Relaxed crystal structures

HfZrO4 (P21/c), relaxed in r2SCAN:
{"group": "P2_1/c", "cell": {"a": 9.921, "b": 5.764, "c": 5.539, "beta": 90.12}, "sites": [["Hf", "4e", 0.1287, 0.0973, 0.8547], ["Zr", "4e", 0.3693, 0.9068, 0.3513], ["O", "4e", 0.0143, 0.1531, 0.1725], ["O", "4e", 0.2304, 0.123, 0.5279], ["O", "4e", 0.4856, 0.8437, 0.6694], ["O", "4e", 0.2674, 0.8793, 0.0213]]}

HfZrO4 (P-1), relaxed in r2SCAN:
{"group": "P-1", "cell": {"a": 7.209, "b": 7.572, "c": 9.194, "alpha": 82.98, "beta": 92.49, "gamma": 116.71}, "sites": [["Hf", "2i", 0.2267, 0.703, 0.4766], ["Hf", "2i", 0.2273, 0.204, 0.4765], ["Hf", "2i", 0.56, 0.3706, 0.81], ["Zr", "2i", 0.895, 0.0397, 0.1451], ["Zr", "2i", 0.5614, 0.8726, 0.8112], ["Zr", "2i", 0.8942, 0.5392, 0.1453], ["O", "2i", 0.0907, 0.3798, 0.5149], ["O", "2i", 0.4247, 0.0483, 0.8488], ["O", "2i", 0.7548, 0.7121, 0.1821], ["O", "2i", 0.1744, 0.6469, 0.2492], ["O", "2i", 0.505, 0.3116, 0.5815], ["O", "2i", 0.8412, 0.9825, 0.9142], ["O", "2i", 0.9414, 0.0296, 0.3656], ["O", "2i", 0.2737, 0.6989, 0.6968], ["O", "2i", 0.607, 0.3637, 0.0303], ["O", "2i", 0.9902, 0.3305, 0.0654], ["O", "2i", 0.3202, 0.9948, 0.3999], ["O", "2i", 0.6572, 0.6623, 0.7319]]}
